Relaxed structures from a DFT study of these cases:
- the reaction C6H6 → C6H5* + H* (by C-H scission) on bare Mo(110)
- C6H6 adsorbed on bare Mo(110)

They can include metastable forms and reference structures, such as a clean host or a free molecule. Learned potentials proposed many of the starting structures, and made any amorphous part.

A slab (C6H6Mo64), relaxed in r2SCAN+rVV10 with the first 32 atoms held:
76
Lattice="10.8912 0 0 -3.6304 10.2683 0 0 0 25" pbc="T T F"
Mo 0.908 1.284 6
Mo 3.63 1.284 6
Mo 6.353 1.284 6
Mo 9.076 1.284 6
Mo 0 3.851 6
Mo 2.723 3.851 6
Mo 5.446 3.851 6
Mo 8.168 3.851 6
Mo -0.908 6.418 6
Mo 1.815 6.418 6
Mo 4.538 6.418 6
Mo 7.261 6.418 6
Mo -1.815 8.985 6
Mo 0.908 8.985 6
Mo 3.63 8.985 6
Mo 6.353 8.985 6
Mo 0 0 8.223
Mo 2.723 0 8.223
Mo 5.446 0 8.223
Mo 8.168 0 8.223
Mo -0.908 2.567 8.223
Mo 1.815 2.567 8.223
Mo 4.538 2.567 8.223
Mo 7.261 2.567 8.223
Mo -1.815 5.134 8.223
Mo 0.908 5.134 8.223
Mo 3.63 5.134 8.223
Mo 6.353 5.134 8.223
Mo -2.723 7.701 8.223
Mo 0 7.701 8.223
Mo 2.723 7.701 8.223
Mo 5.446 7.701 8.223
Mo 3.628 1.285 10.444
Mo 9.085 1.291 10.439
Mo 5.448 3.847 10.445
Mo -0.905 6.417 10.45
Mo 1.811 6.406 10.439
Mo -1.811 8.983 10.445
Mo 3.638 8.98 10.439
Mo 6.35 8.999 10.448
Mo 0.912 1.278 10.465
Mo 6.363 1.277 10.46
Mo 0.002 3.849 10.465
Mo 2.73 3.849 10.465
Mo 8.17 3.849 10.45
Mo 4.524 6.416 10.45
Mo 7.248 6.427 10.459
Mo 0.917 8.978 10.46
Mo 5.39 0.039 12.599
Mo -0.91 2.572 12.577
Mo 1.824 2.561 12.596
Mo 4.544 2.558 12.591
Mo 7.263 2.577 12.58
Mo -1.805 5.127 12.597
Mo 0.902 5.135 12.577
Mo 3.648 5.122 12.585
Mo 6.376 5.108 12.572
Mo -2.691 7.688 12.572
Mo -0.009 7.695 12.579
Mo -3.613 10.256 12.583
Mo -0.897 10.265 12.591
Mo 2.739 7.699 12.669
Mo 5.483 7.675 12.729
Mo 4.546 10.253 12.668
C 2.959 9.46 14.588
C 3.97 7.224 14.846
H 2.079 10.081 14.845
C 5.293 7.813 14.91
C 2.796 8.036 14.85
C 5.404 9.256 14.852
C 4.247 10.09 14.85
H 3.877 6.192 15.182
H 6.346 9.689 15.186
H 7.92 0.807 15.299
H 1.885 7.667 15.305
H 6.09 7.249 15.378

A slab (C6H6Mo64), relaxed in r2SCAN+rVV10 with the first 32 atoms held:
76
Lattice="10.8912 0 0 -3.6304 10.2683 0 0 0 25" pbc="T T F"
Mo 0.908 1.284 6
Mo 3.63 1.284 6
Mo 6.353 1.284 6
Mo 9.076 1.284 6
Mo 0 3.851 6
Mo 2.723 3.851 6
Mo 5.446 3.851 6
Mo 8.168 3.851 6
Mo -0.908 6.418 6
Mo 1.815 6.418 6
Mo 4.538 6.418 6
Mo 7.261 6.418 6
Mo -1.815 8.985 6
Mo 0.908 8.985 6
Mo 3.63 8.985 6
Mo 6.353 8.985 6
Mo 0 0 8.223
Mo 2.723 0 8.223
Mo 5.446 0 8.223
Mo 8.168 0 8.223
Mo -0.908 2.567 8.223
Mo 1.815 2.567 8.223
Mo 4.538 2.567 8.223
Mo 7.261 2.567 8.223
Mo -1.815 5.134 8.223
Mo 0.908 5.134 8.223
Mo 3.63 5.134 8.223
Mo 6.353 5.134 8.223
Mo -2.723 7.701 8.223
Mo 0 7.701 8.223
Mo 2.723 7.701 8.223
Mo 5.446 7.701 8.223
Mo 9.076 1.283 10.431
Mo 5.443 3.847 10.443
Mo -0.009 3.856 10.447
Mo 1.815 6.418 10.431
Mo 7.261 6.418 10.439
Mo -1.812 8.988 10.444
Mo 3.639 8.979 10.447
Mo 0.903 1.285 10.461
Mo 3.631 1.283 10.465
Mo 6.358 1.281 10.46
Mo 2.719 3.855 10.461
Mo 8.157 3.856 10.456
Mo -0.917 6.426 10.456
Mo 4.547 6.409 10.457
Mo 0.911 8.98 10.46
Mo 6.365 8.979 10.457
Mo -0.005 0.048 12.558
Mo 2.729 0.008 12.586
Mo 5.437 0.006 12.596
Mo 8.172 0.006 12.579
Mo 7.267 2.52 12.558
Mo 1.825 2.562 12.596
Mo 4.532 2.558 12.586
Mo 9.98 2.563 12.579
Mo -1.797 5.121 12.637
Mo 0.911 5.141 12.579
Mo 3.583 5.123 12.557
Mo 0.049 7.712 12.558
Mo 2.719 7.697 12.58
Mo 5.427 7.715 12.635
Mo 6.339 5.115 12.706
Mo -2.709 7.721 12.706
C 7.846 5.111 14.766
C -2.204 6.298 14.765
C 5.832 6.539 14.764
C 6.673 7.727 14.763
C 6.423 5.239 14.916
C 8.096 7.599 14.916
H 8.287 4.184 15.118
H -1.183 6.189 15.118
H 4.81 6.649 15.114
H 6.231 8.654 15.114
H 5.865 4.453 15.406
H -2.239 8.385 15.408

A slab (C6H6Mo64), relaxed in r2SCAN+rVV10 with the first 32 atoms held:
76
Lattice="10.8912 0 0 -3.6304 10.2683 0 0 0 25" pbc="T T F"
Mo 0.908 1.284 6
Mo 3.63 1.284 6
Mo 6.353 1.284 6
Mo 9.076 1.284 6
Mo 0 3.851 6
Mo 2.723 3.851 6
Mo 5.446 3.851 6
Mo 8.168 3.851 6
Mo -0.908 6.418 6
Mo 1.815 6.418 6
Mo 4.538 6.418 6
Mo 7.261 6.418 6
Mo -1.815 8.985 6
Mo 0.908 8.985 6
Mo 3.63 8.985 6
Mo 6.353 8.985 6
Mo 0 0 8.223
Mo 2.723 0 8.223
Mo 5.446 0 8.223
Mo 8.168 0 8.223
Mo -0.908 2.567 8.223
Mo 1.815 2.567 8.223
Mo 4.538 2.567 8.223
Mo 7.261 2.567 8.223
Mo -1.815 5.134 8.223
Mo 0.908 5.134 8.223
Mo 3.63 5.134 8.223
Mo 6.353 5.134 8.223
Mo -2.723 7.701 8.223
Mo 0 7.701 8.223
Mo 2.723 7.701 8.223
Mo 5.446 7.701 8.223
Mo 0.916 1.278 10.44
Mo 9.086 1.305 10.424
Mo 8.161 3.872 10.45
Mo -1.824 8.99 10.441
Mo 0.898 8.963 10.424
Mo 3.654 1.275 10.464
Mo 6.377 1.283 10.463
Mo 2.735 3.846 10.458
Mo 0.007 3.856 10.463
Mo 5.443 3.852 10.46
Mo -0.914 6.412 10.463
Mo 1.823 6.397 10.45
Mo 4.541 6.416 10.46
Mo 7.249 6.422 10.457
Mo 3.607 8.986 10.464
Mo 6.33 8.994 10.464
Mo -0.864 2.583 12.543
Mo -0.044 7.684 12.542
Mo 0.016 0.017 12.586
Mo 1.834 2.554 12.591
Mo 4.517 2.563 12.627
Mo 7.272 2.589 12.587
Mo 0.92 5.132 12.588
Mo 3.639 5.125 12.599
Mo 6.344 5.143 12.599
Mo 9.064 5.135 12.587
Mo 2.712 7.679 12.589
Mo 5.466 7.704 12.625
Mo 8.149 7.714 12.59
Mo -0.924 10.25 12.586
Mo 8.246 0.041 12.709
Mo 1.736 10.227 12.706
C 7.371 1.296 14.617
C 2.599 8.975 14.619
C 5.902 1.149 14.717
C 4.067 9.124 14.729
C 8.223 0.166 14.924
H 7.777 2.268 14.929
H 2.192 8.004 14.932
C 1.746 10.107 14.918
H 5.336 1.996 15.111
H 4.633 8.278 15.125
H 9.191 0.316 15.383
H 0.778 9.959 15.379

A slab (C6H6Mo64), relaxed in r2SCAN+rVV10 with the first 32 atoms held:
76
Lattice="10.8912 0 0 -3.6304 10.2683 0 0 0 25" pbc="T T F"
Mo 0.908 1.284 6
Mo 3.63 1.284 6
Mo 6.353 1.284 6
Mo 9.076 1.284 6
Mo 0 3.851 6
Mo 2.723 3.851 6
Mo 5.446 3.851 6
Mo 8.168 3.851 6
Mo -0.908 6.418 6
Mo 1.815 6.418 6
Mo 4.538 6.418 6
Mo 7.261 6.418 6
Mo -1.815 8.985 6
Mo 0.908 8.985 6
Mo 3.63 8.985 6
Mo 6.353 8.985 6
Mo 0 0 8.223
Mo 2.723 0 8.223
Mo 5.446 0 8.223
Mo 8.168 0 8.223
Mo -0.908 2.567 8.223
Mo 1.815 2.567 8.223
Mo 4.538 2.567 8.223
Mo 7.261 2.567 8.223
Mo -1.815 5.134 8.223
Mo 0.908 5.134 8.223
Mo 3.63 5.134 8.223
Mo 6.353 5.134 8.223
Mo -2.723 7.701 8.223
Mo 0 7.701 8.223
Mo 2.723 7.701 8.223
Mo 5.446 7.701 8.223
Mo 0.905 1.285 10.443
Mo 6.362 1.291 10.439
Mo 2.726 3.846 10.445
Mo 5.447 3.849 10.449
Mo -0.912 6.406 10.438
Mo 1.801 6.416 10.449
Mo 7.263 6.417 10.45
Mo 0.915 8.979 10.44
Mo 3.626 8.999 10.45
Mo 6.357 8.983 10.445
Mo 3.641 1.276 10.461
Mo 9.081 1.278 10.465
Mo 0.007 3.849 10.465
Mo 8.171 3.849 10.465
Mo 4.524 6.428 10.46
Mo -1.806 8.977 10.46
Mo 2.668 0.04 12.6
Mo -0.898 2.56 12.596
Mo 1.822 2.557 12.591
Mo 4.541 2.578 12.579
Mo 7.258 2.57 12.577
Mo 0.925 5.122 12.584
Mo 3.652 5.107 12.573
Mo 6.363 5.128 12.596
Mo 9.07 5.134 12.577
Mo 5.478 7.688 12.572
Mo 8.16 7.696 12.579
Mo -3.62 10.265 12.591
Mo 4.555 10.255 12.584
Mo 0.017 7.698 12.668
Mo 2.759 7.675 12.73
Mo 1.822 10.253 12.671
C 0.237 9.464 14.59
H -0.642 10.086 14.847
C 1.245 7.226 14.851
C 2.568 7.813 14.911
C 0.073 8.039 14.851
C 2.681 9.257 14.852
C 1.525 10.092 14.854
H 1.151 6.194 15.186
H 3.624 9.688 15.186
H 5.199 0.808 15.304
H -0.841 7.672 15.302
H 3.366 7.248 15.378

A slab (C6H6Mo64), relaxed in r2SCAN+rVV10 with the first 32 atoms held:
76
Lattice="10.8912 0 0 -3.6304 10.2683 0 0 0 25" pbc="T T F"
Mo 0.908 1.284 6
Mo 3.63 1.284 6
Mo 6.353 1.284 6
Mo 9.076 1.284 6
Mo 0 3.851 6
Mo 2.723 3.851 6
Mo 5.446 3.851 6
Mo 8.168 3.851 6
Mo -0.908 6.418 6
Mo 1.815 6.418 6
Mo 4.538 6.418 6
Mo 7.261 6.418 6
Mo -1.815 8.985 6
Mo 0.908 8.985 6
Mo 3.63 8.985 6
Mo 6.353 8.985 6
Mo 0 0 8.223
Mo 2.723 0 8.223
Mo 5.446 0 8.223
Mo 8.168 0 8.223
Mo -0.908 2.567 8.223
Mo 1.815 2.567 8.223
Mo 4.538 2.567 8.223
Mo 7.261 2.567 8.223
Mo -1.815 5.134 8.223
Mo 0.908 5.134 8.223
Mo 3.63 5.134 8.223
Mo 6.353 5.134 8.223
Mo -2.723 7.701 8.223
Mo 0 7.701 8.223
Mo 2.723 7.701 8.223
Mo 5.446 7.701 8.223
Mo 9.072 1.289 10.438
Mo 0.004 3.845 10.438
Mo 1.821 6.416 10.438
Mo 4.525 6.425 10.45
Mo 0.921 8.978 10.45
Mo 3.624 8.987 10.438
Mo 0.896 1.293 10.45
Mo 3.63 1.283 10.462
Mo 6.346 1.288 10.451
Mo 2.73 3.846 10.451
Mo 8.179 3.841 10.45
Mo 5.445 3.85 10.461
Mo -0.926 6.43 10.474
Mo 7.259 6.415 10.465
Mo -1.815 8.986 10.467
Mo 6.371 8.972 10.474
Mo 8.133 0.026 12.578
Mo 10.816 0.058 12.581
Mo -0.908 2.567 12.605
Mo 1.81 2.57 12.587
Mo 4.538 2.568 12.585
Mo 7.267 2.565 12.587
Mo -1.737 5.075 12.582
Mo 0.944 5.109 12.578
Mo 3.627 5.139 12.586
Mo 6.363 5.148 12.562
Mo 0.079 7.651 12.581
Mo 2.723 7.702 12.605
Mo 5.365 7.755 12.582
Mo -0.915 10.257 12.559
Mo 1.819 10.264 12.587
Mo -2.721 7.706 12.981
C -2.143 6.395 14.788
C 7.332 6.519 14.838
C -1.313 7.571 14.797
C 6.74 7.813 14.784
C 7.57 8.988 14.799
H -1.673 5.405 14.902
H -0.224 7.459 14.913
H 5.65 7.923 14.897
C -1.906 8.862 14.864
H 7.1 9.976 14.915
H 6.705 5.631 14.971
H -1.28 9.749 15.002
